Relaxed structures: amorphous Ge40As24Se36

A learned potential made each cell by melting and quenching, and DFT then relaxed it at 0 K.

A cell of the glass, with its volume free (24 As, 40 Ge and 36 Se atoms), relaxed in r2SCAN+rVV10:
100
Lattice="13.8252 0 0 0 13.8252 0 0 0 13.8252" pbc="T T T"
Ge 4.832 1.876 0.152
As 3.775 12.396 0.346
Se 7.58 7.41 0.432
As 7.542 0.173 0.517
As 2.739 0.777 0.802
Ge 7.686 9.726 0.818
Se 10.097 10.115 0.963
Ge 10.919 12.507 0.954
Se 9.127 4.399 1.533
Ge 3.788 5.961 1.495
Ge 9.785 6.804 1.505
Se 13.139 11.881 1.47
Ge 5.835 12.63 1.713
Se 1.982 4.338 1.829
Ge 13.679 5.369 1.884
Se 13.797 7.763 1.876
As 6.492 1.983 1.973
Se 2.729 11.147 2.115
Ge 6.323 4.967 2.596
Se 13.442 1.67 2.74
Se 6.627 10.589 2.715
As 9.665 13.756 2.692
As 3.831 7.899 3.049
As 3.153 1.112 3.194
Ge 13.663 13.214 3.426
Ge 10.369 3.988 3.497
As 5.474 0.38 3.552
Ge 11.231 1.718 3.554
Ge 1.499 7.954 3.731
Ge 2.241 12.772 3.802
Se 12.414 5.088 3.929
Se 10.658 9.993 4.111
Se 4.469 4.08 4.226
Se 7.473 6.332 4.509
Se 0.455 9.946 4.633
Ge 10.248 12.28 4.58
Ge 3.85 6.407 5.145
Ge 8.769 4.541 5.342
Se 1.384 6.174 5.26
Se 7.546 2.423 5.411
As 12.392 12.907 5.555
Se 4.772 10.793 5.791
As 11.343 1.211 6.009
Ge 2.981 12.351 6.18
Se 8.497 12.49 6.162
Ge 5.278 3.18 6.318
Se 11.983 7.354 6.313
Ge 11.152 9.592 6.408
Ge 1.242 10.578 6.836
As 4.202 0.744 6.889
As 8.77 9.17 7.115
Ge 8.793 0.884 7.198
As 5.443 5.492 7.584
Ge 10.016 7.059 7.6
As 2.16 4.093 7.671
As 9.548 4.658 7.681
As 6.223 7.895 7.733
Ge 12.776 2.121 7.901
As 13.531 4.45 7.874
Se 2.344 8.745 7.889
Ge 4.528 9.714 7.912
Se 0.638 0.427 7.968
Ge 12.805 10.518 8.013
Ge 6.406 0.63 8.221
Ge 2.538 1.761 8.376
Ge 7.34 4.57 8.895
Se 11.596 12.344 8.958
Ge 3.807 4.93 9.356
Se 6.708 12.309 9.379
As 8.949 9.538 9.602
Se 11.232 1.923 9.753
As 4.579 11.326 9.846
As 10.579 7.708 9.89
Ge 12.763 8.89 9.905
Ge 6.957 8.086 10.05
As 7.006 2.39 10.058
Ge 12.977 5.193 10.188
As 0.65 7.172 10.18
Se 3.886 6.931 10.615
Se 3.141 1.372 10.671
Ge 4.769 3.103 10.709
Ge 10.452 5.379 10.941
Se 7.444 5.911 10.913
Ge 12.257 12.398 11.256
Ge 5.568 9.64 11.427
Ge 12.782 2.034 11.612
Se 0.216 0.013 11.813
As 0.455 3.962 11.889
Se 12.897 10.193 11.929
Ge 9.85 10.411 12.201
As 10.198 12.955 12.433
Se 5.966 0.399 12.463
Se 0.76 7.291 12.589
Se 7.204 11.029 12.656
Se 4.789 3.996 12.921
Ge 3.145 6.956 12.962
Se 11.228 6.51 13.066
Se 11.202 2.564 13.35
Se 4.182 9.171 13.268
Ge 12.586 4.57 13.606

A cell of the glass, with its volume free (24 As, 40 Ge and 36 Se atoms), relaxed in r2SCAN+rVV10:
100
Lattice="13.7445 0 0 0 13.7445 0 0 0 13.7445" pbc="T T T"
As 4.926 0.358 0.19
Ge 8.303 2.766 0.212
Se 0.546 2.786 0.323
Se 12.007 11.54 0.351
As 5.857 11.719 0.372
Ge 0.687 8.543 0.527
As 9.365 9.168 0.557
Se 12.464 6.539 0.838
Se 2.723 10.406 0.793
Ge 12.05 1.768 0.87
As 5.77 5.571 1.036
Se 2.059 6.469 1.01
Ge 12.828 13.268 1.744
Se 1.422 13.586 1.709
Se 9.061 13.641 1.909
Ge 11.047 10.131 2.063
As 5.704 3.378 2.191
As 9.209 5.812 2.204
Ge 9.239 3.404 2.449
Ge 7.768 8.81 2.376
Se 3.331 3.018 2.551
Ge 3.89 6.886 2.714
Ge 3.917 9.469 2.675
As 6.122 10.7 2.703
Se 11.556 3.048 2.865
As 7.006 6.529 2.897
Ge 12.69 6.958 3.246
Ge 10.207 12.072 3.37
Se 5.516 0.011 3.546
Se 12.868 9.344 3.522
Ge 0.622 5.066 3.792
Ge 7.845 0.409 3.935
Se 12.278 13.092 4.027
Ge 10.4 6.671 4.142
Ge 4.362 1.943 4.459
Ge 8.092 2.799 4.548
Se 9.15 8.729 4.487
As 5.905 3.895 4.651
Se 2.498 6.488 4.773
As 3.166 10.378 4.887
Se 8.705 12.344 5.2
Se 2.766 0.383 5.443
Ge 1.339 8.668 5.486
Se 5.077 9.089 5.671
As 13.167 4.564 6.106
Ge 10.709 5.056 6.1
As 13.299 2.091 6.189
Ge 4.899 12.85 6.23
Se 9.488 3.005 6.443
Se 7.16 6.604 6.453
Se 11.831 9.314 7.076
Se 3.143 3.662 7.244
Ge 1.729 1.713 7.29
Se 6.044 0.961 7.504
Ge 8.909 8.064 7.492
Se 0.703 12.01 7.494
Se 7.75 10.795 7.711
As 0.5 5.847 7.842
As 5.369 6.072 7.929
Se 2.13 8.393 7.911
Ge 5.578 9.879 7.896
Se 10.937 13.014 8.019
Se 10.451 6.009 8.285
Ge 12.526 1.099 8.387
Ge 12.505 7.379 8.437
Ge 12.372 11.158 8.426
Ge 4.789 2.625 8.678
Se 4.193 11.696 8.717
Ge 2.062 10.529 8.829
As 6.541 4.295 9.21
Ge 0.983 0.283 9.412
Ge 5.862 7.955 9.417
Se 11.131 2.586 9.572
Ge 8.878 10.509 9.917
Se 8.19 7.979 10.001
Se 1.232 3.006 10.277
As 2.59 6.75 10.726
Se 7.678 1.629 10.754
Ge 3.48 2.184 10.847
As 12.404 8.078 10.808
As 12.541 10.559 10.811
Ge 10.124 0.835 11.001
Se 7.002 11.612 10.991
As 1.278 10.728 11.141
Ge 5.833 4.887 11.491
Ge 4.882 7.191 11.477
Ge 0.985 8.331 11.727
As 3.411 13.68 11.946
Se 13.131 13.714 11.987
As 0.189 4.196 12.113
Ge 2.382 5.253 12.616
Ge 4.363 10.331 12.592
As 4.176 3.566 12.724
Ge 7.188 0.754 12.892
Se 10.54 2.662 12.923
Ge 1.304 0.494 13.143
As 7.654 5.03 13.132
As 8.068 12.155 13.07
Se 5.671 8.392 13.351
Ge 10.166 6.787 13.688

A cell of the glass, with its volume free (24 As, 40 Ge and 36 Se atoms), relaxed in r2SCAN+rVV10:
100
Lattice="13.9401 0 0 0 13.9401 0 0 0 13.9401" pbc="T T T"
Se 2.386 13.078 0.121
Ge 1.545 10.711 0.17
Ge 6.633 0.157 0.281
Ge 13.581 5.428 0.639
Ge 11.758 13.367 0.578
As 11.322 4.526 1.001
Ge 10.55 6.897 1.133
Se 10.379 1.387 1.282
Se 8.187 6.655 1.265
Ge 8.592 10.12 1.289
Ge 4.266 3.151 1.352
Ge 1 1.105 1.637
Se 4.238 10.756 1.969
Ge 4.881 0.648 2.148
As 0.485 7.016 2.362
Se 9.763 11.96 2.424
Se 3.743 5.221 2.518
Ge 0.07 11.396 2.648
Se 7.03 3.478 2.756
Se 13.027 13.607 2.811
Ge 4.985 8.493 2.9
Ge 8.465 5.274 3.184
As 10.838 8.305 3.2
Ge 11.6 10.676 3.248
Se 2.781 0.117 3.447
As 0.241 3.008 3.393
Ge 10.713 4.286 3.441
Se 7.122 9.877 3.42
Ge 1.529 5.052 3.471
Se 6.474 0.125 3.985
Ge 12.815 7.236 4.217
Ge 7.798 2.015 4.441
As 1.86 9.201 4.395
As 10.294 2.096 4.531
Ge 8.729 8.452 4.542
Ge 2.066 2.045 4.664
Se 1.018 11.472 5.093
Se 11.838 5.352 5.237
Se 7.717 6.404 5.156
Se 4.036 8.962 5.225
As 3.854 3.535 5.531
As 11.299 11.316 5.602
As 2.295 5.445 5.804
As 0.295 8.099 6.071
Ge 9.522 9.824 6.405
Ge 13.283 10.326 6.567
Se 7.308 2.522 6.745
As 1.49 1.061 6.843
Se 7.833 11.494 6.751
As 13.461 2.579 6.919
Ge 9.668 2.631 6.958
As 10.836 0.39 7.407
As 0.467 4.78 7.35
As 3.522 2.268 7.661
As 10.604 8.583 8.227
Se 10.262 4.779 8.279
Ge 9.255 12.631 8.273
As 6.54 7.195 8.369
As 13.782 13.199 8.72
Se 2.723 9.555 8.827
Ge 2.082 3.784 8.902
Ge 8.931 6.894 9.086
As 13.327 10.756 9.075
Ge 10.823 10.868 9.29
Ge 12.875 2.639 9.376
Se 3.039 5.98 9.435
Ge 1.115 7.698 9.379
Se 6.559 9.298 9.607
As 11.82 0.41 9.657
Se 5.95 3.684 9.909
Se 7.982 13.604 10.004
As 1.689 0.021 10.216
Se 12.438 6.221 10.403
Ge 6.336 5.956 10.533
Ge 4.24 9.051 10.546
Ge 11.147 4.109 10.593
As 1.015 2.407 10.676
Ge 9.946 13.573 11.435
As 8.568 6.426 11.475
Ge 4.229 6.759 11.587
Se 10.347 11.157 11.583
Ge 7.928 8.88 11.898
Se 3.843 11.002 11.919
Se 1.044 8.124 12.038
Ge 6.346 2.863 12.103
Se 5.403 0.706 12.172
Se 8.695 2.994 12.377
Ge 0.687 13.433 12.395
Se 13.648 11.304 12.531
Ge 12.972 6.899 12.611
As 1.378 4.645 13.022
Se 13.153 1.176 13.187
Ge 8.928 0.876 13.431
Se 5.962 8.221 13.445
Se 11.277 8.439 13.432
Ge 2.694 6.791 13.626
Se 5.585 4.45 13.722
Se 7.238 11.711 13.661
Se 2.463 2.659 13.759
Ge 5.196 10.428 13.789

A cell of the glass, with its volume free (24 As, 40 Ge and 36 Se atoms), relaxed in r2SCAN+rVV10:
100
Lattice="13.856 0 0 0 13.856 0 0 0 13.856" pbc="T T T"
Se 1.76 2.716 0.231
Se 10.89 10.77 0.433
Ge 13.353 10.845 0.552
As 11.314 2.481 0.651
Ge 6.967 2.985 0.811
Se 5.203 1.156 1.035
As 12.019 4.835 1.05
Ge 3.787 7.251 1.001
As 5.328 9.272 1.078
Ge 0.951 0.671 1.217
As 0.205 7.199 1.287
As 8.734 7.247 1.311
Se 3.641 10.999 1.317
Se 4.487 5.108 1.734
Ge 10.505 8.945 2.001
Ge 7.739 11.452 1.984
Se 9.318 13.49 2.002
As 12.672 1.163 2.278
As 2.144 7.615 2.753
Ge 2.155 10.032 2.937
As 8.191 3.373 2.97
Ge 12.739 8.437 2.995
As 13.668 10.757 2.982
Se 2.315 13.725 2.951
Se 1.115 4.388 3.34
As 8.794 5.85 3.342
Ge 11.241 5.383 3.403
Se 9.148 10.072 3.723
Ge 10.735 12.185 3.662
Se 6.216 12.655 3.68
Ge 8.032 0.606 3.957
Ge 13.461 2.71 4.017
Se 4.552 2.109 4.578
Ge 6.351 3.772 4.593
As 5.552 6.108 4.688
Ge 0.626 13.241 4.738
Se 11.331 3.414 4.82
Ge 12.265 7.075 5.052
Ge 0.755 5.955 5.242
Ge 2.939 10.487 5.229
Se 5.134 9.694 5.603
Se 9.6 13.39 5.637
Ge 3.288 5.652 5.701
As 0.713 1.641 5.912
Ge 6.484 11.687 5.904
Se 2.532 12.591 6.157
Ge 2.586 3.331 6.347
As 7.637 2.84 6.519
Se 1.536 9.005 6.531
Ge 8.908 11.063 6.544
Ge 5.498 1.62 6.763
Ge 6.332 6.324 7.032
Se 7.632 8.259 7.263
Se 0.648 4.74 7.448
Se 11.292 8.799 7.445
As 5.17 13.143 7.479
Ge 12.975 2.654 7.704
As 9.748 5.184 8.065
Se 3.975 6.36 8.055
Se 3.981 2.737 8.238
As 7.366 4.493 8.347
Se 11.848 13.124 8.348
Ge 2.88 8.549 8.432
Ge 9.573 7.619 8.6
Ge 12.791 10.456 8.658
Se 8.614 1.15 9.016
Se 8.344 11.317 9.074
Ge 7.039 13.313 9.057
Se 4.522 10.041 9.293
Se 0.712 1.95 9.515
Se 1.347 12.043 9.697
Se 1.103 8.039 9.906
Ge 13.536 13.742 9.946
Ge 10.29 12.573 10.326
Ge 10.469 4.685 10.363
Se 10.974 2.376 10.734
Se 12.367 5.999 10.806
Se 11.704 10.513 10.84
As 9.121 8.436 10.863
Ge 7.142 2.354 10.992
As 3.59 0.596 11.071
Se 7.475 6.721 11.263
As 5.916 13.824 11.251
Ge 3.767 10.308 11.582
Ge 2.436 12.409 11.795
Se 4.849 3.794 11.968
As 8.645 4.783 12.007
Ge 2.059 8.608 12.035
Ge 11.249 7.796 12.12
As 12.468 13.794 12.179
As 12.752 2.435 12.395
Se 3.023 6.569 12.712
Se 5.851 9.818 12.652
Ge 3.778 1.996 13.061
Se 8.381 1.62 13.174
As 13.782 8.747 13.242
Ge 0.52 12.85 13.353
Ge 6.854 13.484 13.634
Ge 6.099 5.107 13.714
As 10.216 6.014 13.653

A cell of the glass, with its volume free (24 As, 40 Ge and 36 Se atoms), relaxed in r2SCAN+rVV10:
100
Lattice="13.7606 0 0 0 13.7606 0 0 0 13.7606" pbc="T T T"
Ge 0.246 12.213 0.231
Se 6.633 11.596 0.292
Ge 13.465 0.906 0.357
As 10.657 4.943 0.359
As 13.199 7.679 0.359
As 10.228 12.882 0.437
Se 4.314 0.577 0.499
Ge 11.469 9.386 0.734
As 6.566 3.921 0.929
Se 10.087 2.737 1.32
Ge 4.2 4.417 1.397
As 9.114 6.571 1.524
Ge 2.995 2.243 1.563
Se 4.444 8.012 1.785
Ge 8.498 10.249 2.162
As 0.426 11.142 2.367
As 7.767 0.119 2.529
Ge 5.348 13.628 2.526
Se 0.313 4.974 2.641
Se 13.199 1.35 2.692
Ge 0 7.373 2.723
As 4.341 11.432 2.807
As 7.694 4.384 3.039
Ge 4.081 6.089 3.161
Ge 10.9 9.86 3.169
As 12.129 12.043 3.299
Ge 1.722 1.174 3.422
Ge 2.169 12.43 3.607
Se 11.707 7.671 3.843
As 7.176 8.632 3.837
Se 1.614 8.675 3.894
Ge 7.166 2.153 3.982
Ge 6.304 6.175 4.174
As 8.138 12.084 4.161
Se 4.826 1.502 4.3
Ge 5.973 10.851 4.615
Ge 13.681 4.458 4.938
Ge 10.448 2.023 5.1
Ge 2.648 6.839 5.052
Se 11.232 4.58 5.309
Se 8.986 8.177 5.328
Ge 1.087 2.308 5.552
Ge 12.974 12.175 5.571
Se 1.593 11.632 5.778
Se 8.244 2.496 6.062
As 0.607 6.392 6.288
As 4.402 7.973 6.395
Ge 6.838 13.449 6.499
Ge 13.269 0.642 6.589
As 5.962 6.058 6.618
As 2.958 3.465 6.689
Se 11.323 11.006 6.725
As 5.372 11.227 6.956
Ge 7.629 7.825 7.285
Se 11.142 1.341 7.379
As 7.614 10.35 7.564
Ge 11.384 4.87 7.758
Ge 1.47 4.922 8.042
Se 5.966 1.684 8.325
As 13.267 3.395 8.264
Se 11.988 7.083 8.368
Se 8.49 13.106 8.434
Ge 3.584 1.983 8.523
As 3.34 8.258 8.634
Ge 0.602 13.54 8.64
Se 2.959 13.484 8.62
Se 9.279 4.426 8.706
Ge 11.489 12.018 9.018
Se 0.21 11.338 9.201
Ge 8.669 6.735 9.314
Se 2.911 6.065 9.552
Se 10.396 9.932 9.808
Ge 6.85 10.278 9.859
Ge 6.733 13.746 9.86
Se 6.454 6.074 10.147
Ge 5.417 8.246 10.055
Se 5.235 11.968 10.368
Se 3.189 3.009 10.592
Ge 12.72 2.992 10.587
Ge 12.27 6.784 10.81
Se 0.127 8.591 10.84
Se 0.028 0.8 10.855
Se 10.568 2.11 11.193
As 8.723 10.405 11.446
Ge 2.502 0.888 11.64
Ge 9.863 7.047 11.55
Se 13.483 4.887 11.787
Se 7.505 0.936 11.889
As 8.919 4.883 12.321
Se 4.926 8.973 12.262
Ge 8.269 12.535 12.687
Se 1.987 11.115 12.805
Ge 1.223 8.797 12.963
Se 11.863 11.403 12.969
Se 3.258 5.281 13.131
Ge 11.101 1.346 13.417
Ge 3.392 7.619 13.445
Se 1.383 2.501 13.47
As 9.307 8.489 13.626
As 7.235 6.111 13.693

A cell of the glass, with its volume free (24 As, 40 Ge and 36 Se atoms), relaxed in r2SCAN+rVV10:
100
Lattice="13.852 0 0 0 13.852 0 0 0 13.852" pbc="T T T"
Ge 8.268 3.693 0.237
Se 5.915 4.018 0.474
Se 13.076 1.672 0.681
As 4.935 9.79 0.664
Se 8.966 12.867 0.809
As 12.294 11.094 0.945
As 3.41 1.442 1.004
Ge 12.623 4.25 0.956
As 1.401 8.014 0.987
Ge 2.429 5.813 1.345
As 12.915 7.308 1.346
As 8.593 9.392 1.285
Se 5.271 12.028 1.316
Ge 3.026 12.91 1.331
Se 7.81 7.103 1.433
As 9.438 2.473 1.981
Ge 10.807 12.615 2.343
Ge 0.803 4.413 2.565
As 12.543 9.389 2.669
Ge 4.412 8.678 2.812
As 10.884 4.162 2.938
As 4.293 6.205 2.937
Ge 2.373 2.474 3.029
Ge 5.657 1.269 3.161
Ge 9.1 5.882 3.21
Ge 10.129 9.291 3.244
Se 1.7 12.389 3.249
Ge 11.511 1.021 3.363
Ge 7.834 2.39 3.838
Se 2.389 9.308 4.128
Se 6.342 9.277 4.079
Se 9.942 11.441 4.245
Se 4.31 3.06 4.258
Ge 1.427 0.609 4.368
Se 7.391 4.683 4.362
Se 0.424 5.875 4.473
Ge 2.581 6.874 4.641
As 9.261 7.656 4.903
Se 5.589 13.266 4.855
As 13.03 0.157 5.157
As 9.621 1.376 5.281
As 10.742 3.472 5.973
Se 11.3 7.079 6.017
Ge 5.163 9.494 6.139
Ge 3.103 10.974 6.14
Ge 12.945 2.281 6.425
Ge 1.462 3.319 6.429
Se 13.022 10.194 6.414
Ge 4.914 0.609 6.736
Se 2.401 0.811 6.676
Ge 3.741 7.527 6.701
Ge 10.657 9.383 6.882
Se 6.337 2.512 7.16
As 8.241 0.97 7.63
Ge 12.649 12.591 7.658
Se 8.249 5.984 7.81
Se 6.631 9.505 8.018
Se 4.601 5.875 8.101
Se 2.646 9.318 8.052
Se 10.091 12.251 8.222
Ge 10.221 2.696 8.289
Ge 0.267 9.77 8.473
Se 4.89 13.044 8.64
Se 12.329 1.357 8.678
Ge 6.453 7.24 8.728
Se 1.329 4.045 8.778
Ge 11.028 8.547 9.297
Ge 9.773 6.44 9.58
Se 0.325 11.835 9.56
Ge 6.65 0.454 9.838
As 11.196 4.487 9.775
As 13.35 7.865 9.788
Ge 3.123 2.396 9.854
Ge 13.518 3.083 10.438
As 7.412 3.742 10.505
Ge 9.91 12.141 10.541
Se 4.536 10.784 11.105
Se 6.364 7.417 11.16
Se 9.896 9.777 11.192
Se 1.407 1.171 11.268
Se 3.674 4.485 11.298
Se 7.652 12.485 11.262
Ge 8.242 5.906 11.385
Se 11.582 13.285 11.703
Se 5.12 1.012 11.823
As 13.585 9.227 11.843
As 8.812 2.371 12.061
Ge 5.62 3.301 12.087
As 10.827 3.795 12.135
Se 0.23 5.33 12.132
Ge 6.629 10.177 12.15
As 1.801 7.997 12.413
Ge 3.098 10.098 12.89
As 11.984 7.646 12.958
Ge 2.092 4.392 13.162
As 9.588 5.657 13.382
Se 1.732 11.962 13.449
Ge 10.361 0.681 13.456
Ge 1.442 2.013 13.53
Ge 10.648 9.565 13.697
